Relaxed structures from a DFT study of butanal adsorbed on amorphous SiO2 with 4.1 OH per nm²

They can include metastable forms and reference structures, such as a clean host or a free molecule. Learned potentials proposed many of the starting structures, and made any amorphous part.

A slab (C4H20O61Si29), relaxed in r2SCAN+rVV10 with the first 34 atoms held:
114
Lattice="12.0481 0 0 -0.1842 12.0409 0 0 0 32" pbc="T T F"
H 6.495 8.504 5
H 1.397 2.37 5.221
H 5.891 4.253 5.189
H 11.44 11.547 5.236
O 0.269 11.591 5.618
O 0.771 2.226 5.933
O 8.161 3.645 6.092
H 10.633 4.226 6.212
Si 6.606 3.958 6.436
Si 6.571 8.685 6.449
Si 0.771 0.764 6.654
O 7.192 10.182 6.744
H 2.94 4.14 6.884
Si 9.444 3.98 7.027
O 5.941 2.668 7.147
O 7.549 7.546 7.092
O 5.076 8.57 7.086
O 2.237 0.405 7.21
O 6.488 5.182 7.481
O 9.145 0.083 7.704
O 11.695 0.874 7.784
O 9.067 5.368 7.81
O 3.884 10.753 7.875
O 9.703 2.679 7.951
Si 7.654 6.183 7.968
Si 7.948 10.878 8
Si 3.326 0.06 8.346
Si 10.2 1.178 8.301
Si 4.285 9.267 8.312
O 8.806 9.659 8.647
O 2.967 8.441 8.835
O 6.863 11.426 9.101
O 5.329 9.28 9.562
O 2.308 11.819 9.685
Si 3.023 4.293 8.327
O 3.03 5.889 8.447
O 4.469 1.164 8.661
Si 5.369 2.512 8.668
O 4.388 3.744 8.992
O 1.814 3.586 9.148
O 7.324 6.415 9.538
Si 2.854 7.015 9.56
O 6.53 2.617 9.805
O 10.356 1.101 9.902
O 1.403 6.762 10.244
Si 9.194 9.473 10.217
O 11.732 3.287 10.541
O 10.678 10 10.511
O 4.13 7.026 10.575
Si 1.297 3.311 10.659
O 9.002 7.958 10.713
Si 7.108 11.492 10.706
O 9.04 3.188 10.761
Si 10.45 2.374 10.909
Si 4.963 8.397 10.909
O 7.97 0.863 11.038
Si 7.612 2.436 11.005
Si 7.66 7.077 10.97
Si 2.003 0.274 11.141
O 8.169 10.355 11.1
O 1.943 1.914 11.228
O 0.331 11.778 11.389
O 6.404 7.985 11.492
O 1.716 4.569 11.634
Si 1.185 6.121 11.722
O 5.863 11.332 11.726
O 3.972 9.261 11.843
Si 11.402 10.582 11.833
O 7.955 6.05 12.176
O 11.734 6.117 12.34
O 2.766 11.631 12.273
O 10.718 1.851 12.401
O 0.195 9.323 12.402
O 7.124 2.77 12.51
O 1.97 7.201 12.662
O 10.329 11.243 12.874
Si 3.375 10.275 12.953
H 4.52 5.385 13.119
H 3.455 3.103 13.29
Si 1.169 8.452 13.366
Si 5.957 11.289 13.378
Si 10.314 0.719 13.487
H 8.04 10.479 13.58
Si 8.278 6.452 13.734
O 8.756 0.991 13.831
Si 11.236 6.552 13.85
O 9.751 7.155 13.762
O 6.223 0.746 13.941
Si 7.379 1.875 13.873
O 2.287 9.495 13.874
O 7.139 10.284 13.867
O 4.575 10.684 13.934
H 7.091 8.345 14.145
C 4.444 5.445 14.209
H 2.304 5.208 14.283
H 1.957 1.441 14.391
C 3.198 3.261 14.35
O 7.165 7.407 14.378
O 0.196 7.706 14.428
C 1.922 2.537 14.543
H 4.446 6.498 14.488
H 5.343 4.991 14.633
O 8.384 5.094 14.628
C 3.194 4.736 14.708
O 11.28 0.833 14.764
O 0.851 3.049 14.837
O 11.163 5.256 14.821
H 11.711 1.695 14.92
H 3.979 2.702 14.884
H 11.884 4.605 14.867
H 9.294 4.917 14.925
H 7.545 3.718 15.069
O 7.23 2.796 15.167
H 3.102 4.842 15.792

A slab (C4H20O61Si29), relaxed in r2SCAN+rVV10 with the first 34 atoms held:
114
Lattice="12.0481 0 0 -0.1842 12.0409 0 0 0 32" pbc="T T F"
H 6.495 8.504 5
H 1.397 2.37 5.221
H 5.891 4.253 5.189
H 11.44 11.547 5.236
O 0.269 11.591 5.618
O 0.771 2.226 5.933
O 8.161 3.645 6.092
H 10.633 4.226 6.212
Si 6.606 3.958 6.436
Si 6.571 8.685 6.449
Si 0.771 0.764 6.654
O 7.192 10.182 6.744
H 2.94 4.14 6.884
Si 9.444 3.98 7.027
O 5.941 2.668 7.147
O 7.549 7.546 7.092
O 5.076 8.57 7.086
O 2.237 0.405 7.21
O 6.488 5.182 7.481
O 9.145 0.083 7.704
O 11.695 0.874 7.784
O 9.067 5.368 7.81
O 3.884 10.753 7.875
O 9.703 2.679 7.951
Si 7.654 6.183 7.968
Si 7.948 10.878 8
Si 3.326 0.06 8.346
Si 10.2 1.178 8.301
Si 4.285 9.267 8.312
O 8.806 9.659 8.647
O 2.967 8.441 8.835
O 6.863 11.426 9.101
O 5.329 9.28 9.562
O 2.308 11.819 9.685
Si 3.02 4.294 8.33
O 3.014 5.89 8.461
O 4.469 1.166 8.66
Si 5.368 2.513 8.669
O 4.389 3.748 8.99
O 1.815 3.587 9.156
O 7.323 6.413 9.538
Si 2.851 7.02 9.572
O 6.529 2.616 9.81
O 10.357 1.094 9.9
Si 9.2 9.47 10.214
O 1.405 6.783 10.273
O 11.728 3.281 10.539
O 10.687 9.989 10.499
O 4.132 7.029 10.58
Si 1.293 3.309 10.665
O 9.006 7.954 10.705
Si 7.113 11.488 10.705
O 9.044 3.183 10.758
Si 10.452 2.365 10.909
Si 4.965 8.4 10.911
O 7.978 0.857 11.032
Si 7.619 2.429 11.002
Si 7.662 7.08 10.966
Si 2.007 0.276 11.143
O 8.176 10.352 11.099
O 1.943 1.915 11.23
O 0.334 11.776 11.379
O 6.409 7.991 11.487
O 1.688 4.571 11.646
Si 1.171 6.125 11.741
O 5.871 11.334 11.731
Si 11.42 10.568 11.819
O 3.977 9.261 11.85
O 7.955 6.06 12.179
O 11.714 6.142 12.35
O 2.768 11.628 12.272
O 10.722 1.837 12.399
O 0.229 9.312 12.371
O 7.149 2.756 12.515
O 1.97 7.17 12.711
O 10.345 11.217 12.865
H 3.655 3.553 12.951
Si 3.378 10.279 12.957
H 5.762 4.852 13.113
H 4.385 5.922 13.392
Si 1.175 8.452 13.373
Si 5.964 11.291 13.383
Si 10.337 0.693 13.48
H 8.045 10.474 13.588
Si 8.256 6.492 13.735
O 8.78 0.959 13.833
C 4.936 5.068 13.791
O 9.721 7.215 13.751
Si 7.415 1.861 13.877
C 4.037 3.85 13.93
Si 11.201 6.597 13.85
O 2.295 9.493 13.881
O 7.143 10.278 13.869
O 4.579 10.692 13.937
O 6.248 0.743 13.955
H 7.074 8.389 14.139
H 4.603 3.002 14.326
O 7.131 7.446 14.359
O 0.171 7.742 14.431
H 2.34 5.072 14.601
O 8.363 5.147 14.647
O 11.314 0.795 14.75
H 11.775 4.6 14.838
O 11.104 5.315 14.834
H 5.352 5.364 14.757
H 11.746 1.654 14.91
C 1.896 3.03 14.935
O 0.68 3.153 14.894
C 2.86 4.148 14.869
H 9.28 4.978 14.936
H 2.323 2.013 15.024
H 7.567 3.731 15.045
O 7.298 2.796 15.164
H 3.255 4.281 15.887

A slab (C4H20O61Si29), relaxed in r2SCAN+rVV10 with the first 34 atoms held:
114
Lattice="12.0481 0 0 -0.1842 12.0409 0 0 0 32" pbc="T T F"
H 6.495 8.504 5
H 1.397 2.37 5.221
H 5.891 4.253 5.189
H 11.44 11.547 5.236
O 0.269 11.591 5.618
O 0.771 2.226 5.933
O 8.161 3.645 6.092
H 10.633 4.226 6.212
Si 6.606 3.958 6.436
Si 6.571 8.685 6.449
Si 0.771 0.764 6.654
O 7.192 10.182 6.744
H 2.94 4.14 6.884
Si 9.444 3.98 7.027
O 5.941 2.668 7.147
O 7.549 7.546 7.092
O 5.076 8.57 7.086
O 2.237 0.405 7.21
O 6.488 5.182 7.481
O 9.145 0.083 7.704
O 11.695 0.874 7.784
O 9.067 5.368 7.81
O 3.884 10.753 7.875
O 9.703 2.679 7.951
Si 7.654 6.183 7.968
Si 7.948 10.878 8
Si 3.326 0.06 8.346
Si 10.2 1.178 8.301
Si 4.285 9.267 8.312
O 8.806 9.659 8.647
O 2.967 8.441 8.835
O 6.863 11.426 9.101
O 5.329 9.28 9.562
O 2.308 11.819 9.685
Si 3.018 4.29 8.328
O 3.009 5.886 8.462
O 4.47 1.165 8.661
Si 5.368 2.514 8.67
O 4.387 3.747 8.99
O 1.812 3.573 9.145
O 7.32 6.414 9.537
Si 2.849 7.02 9.569
O 6.526 2.621 9.814
O 10.351 1.092 9.9
Si 9.197 9.468 10.215
O 1.401 6.789 10.266
O 11.725 3.276 10.535
O 10.686 9.982 10.499
O 4.13 7.028 10.578
Si 1.29 3.304 10.655
O 8.999 7.954 10.71
Si 7.111 11.489 10.706
O 9.041 3.183 10.765
Si 10.448 2.362 10.91
Si 4.962 8.4 10.91
O 7.969 0.86 11.034
Si 7.612 2.432 11.009
Si 7.656 7.077 10.968
Si 2.003 0.275 11.141
O 8.177 10.355 11.1
O 1.941 1.914 11.233
O 0.33 11.775 11.372
O 6.405 7.99 11.49
O 1.69 4.57 11.624
Si 1.172 6.123 11.73
O 5.869 11.329 11.731
O 3.971 9.262 11.845
Si 11.421 10.563 11.816
O 7.942 6.05 12.177
O 11.716 6.136 12.339
O 2.76 11.627 12.275
O 10.723 1.832 12.398
O 0.236 9.309 12.364
O 7.141 2.757 12.523
O 1.971 7.165 12.704
O 10.351 11.21 12.867
Si 3.373 10.276 12.956
Si 1.177 8.445 13.367
Si 5.96 11.285 13.383
Si 10.336 0.687 13.478
H 3.405 3.849 13.484
H 8.037 10.463 13.594
Si 8.261 6.466 13.733
O 9.723 7.194 13.746
O 8.774 0.941 13.818
Si 11.207 6.585 13.842
Si 7.414 1.851 13.877
O 2.294 9.486 13.881
O 7.134 10.268 13.871
O 4.574 10.689 13.936
O 6.242 0.738 13.956
H 7.066 8.35 14.147
H 5.493 4.98 14.299
H 2.423 4.997 14.415
O 7.135 7.409 14.372
O 0.17 7.736 14.422
C 2.922 4.026 14.453
C 1.926 2.954 14.647
O 8.388 5.115 14.634
H 2.311 1.917 14.655
O 11.305 0.799 14.752
O 0.728 3.135 14.82
H 11.806 4.594 14.82
O 11.124 5.298 14.822
H 11.751 1.653 14.901
H 9.309 4.95 14.912
H 7.594 3.705 15.058
O 7.32 2.772 15.176
C 5.019 5.12 15.274
H 4.542 6.101 15.269
H 4.517 3.04 15.546
C 4.013 4.011 15.538
H 5.803 5.131 16.03
H 3.549 4.143 16.52

A slab (C4H20O61Si29), relaxed in r2SCAN+rVV10 with the first 34 atoms held:
114
Lattice="12.0481 0 0 -0.1842 12.0409 0 0 0 32" pbc="T T F"
H 6.495 8.504 5
H 1.397 2.37 5.221
H 5.891 4.253 5.189
H 11.44 11.547 5.236
O 0.269 11.591 5.618
O 0.771 2.226 5.933
O 8.161 3.645 6.092
H 10.633 4.226 6.212
Si 6.606 3.958 6.436
Si 6.571 8.685 6.449
Si 0.771 0.764 6.654
O 7.192 10.182 6.744
H 2.94 4.14 6.884
Si 9.444 3.98 7.027
O 5.941 2.668 7.147
O 7.549 7.546 7.092
O 5.076 8.57 7.086
O 2.237 0.405 7.21
O 6.488 5.182 7.481
O 9.145 0.083 7.704
O 11.695 0.874 7.784
O 9.067 5.368 7.81
O 3.884 10.753 7.875
O 9.703 2.679 7.951
Si 7.654 6.183 7.968
Si 7.948 10.878 8
Si 3.326 0.06 8.346
Si 10.2 1.178 8.301
Si 4.285 9.267 8.312
O 8.806 9.659 8.647
O 2.967 8.441 8.835
O 6.863 11.426 9.101
O 5.329 9.28 9.562
O 2.308 11.819 9.685
Si 2.986 4.279 8.332
O 2.997 5.876 8.461
Si 5.339 2.517 8.637
O 4.464 1.161 8.655
O 4.356 3.734 8.994
O 1.779 3.538 9.136
O 7.34 6.422 9.541
Si 2.884 7.013 9.575
O 6.575 2.627 9.663
O 10.303 1.103 9.913
Si 9.255 9.496 10.207
O 1.484 6.733 10.34
O 10.806 9.833 10.454
O 11.712 3.232 10.588
O 4.186 7.029 10.553
Si 1.285 3.235 10.655
O 8.994 8.002 10.727
Si 7.167 11.548 10.707
O 9.002 3.237 10.761
Si 10.383 2.376 10.922
Si 7.539 2.538 10.943
Si 4.992 8.406 10.909
Si 7.67 7.104 10.964
O 7.879 0.968 11.14
O 8.351 10.52 11.068
Si 2.002 0.212 11.157
O 1.893 1.837 11.225
O 0.351 11.649 11.438
O 6.438 8.032 11.489
O 1.771 4.452 11.632
Si 11.673 10.243 11.748
O 5.929 11.29 11.719
Si 1.307 6.003 11.778
O 4.019 9.245 11.875
O 0.703 9.059 12.016
O 7.957 6.095 12.188
O 6.808 3.071 12.275
O 2.793 11.598 12.28
O 10.541 1.876 12.443
O 11.837 6.024 12.364
O 2.163 6.952 12.799
Si 3.456 10.283 12.976
O 10.727 10.418 13.064
Si 1.404 8.317 13.291
Si 6.009 11.463 13.361
Si 8.304 6.57 13.716
O 9.825 7.147 13.697
O 6.196 0.975 13.771
Si 6.901 2.427 13.772
Si 11.308 6.554 13.821
Si 9.953 1.655 13.916
O 2.406 9.431 13.9
O 4.657 10.779 13.922
H 11.756 11.982 13.907
O 7.261 10.635 13.969
H 8.137 11.056 14.025
O 8.478 2.221 14.131
H 7.308 8.6 14.066
C 10.914 11.313 14.134
O 9.902 0.055 14.244
O 7.295 7.664 14.314
O 0.248 7.773 14.3
H 11.501 4.44 14.688
O 8.216 5.252 14.673
O 11.017 2.441 14.885
O 6.175 3.341 14.868
O 11.254 5.348 14.908
H 6.646 4.173 15.03
H 9.657 9.11 15.032
H 9.056 5.002 15.078
H -0.004 9.99 15.351
C 11.14 10.595 15.447
H 10.905 2.337 15.832
C 9.967 9.725 15.878
H 9.114 10.359 16.137
H 11.354 11.358 16.204
H 11.145 8.161 16.806
C 10.317 8.828 17.056
H 9.463 8.214 17.346
H 10.617 9.414 17.929
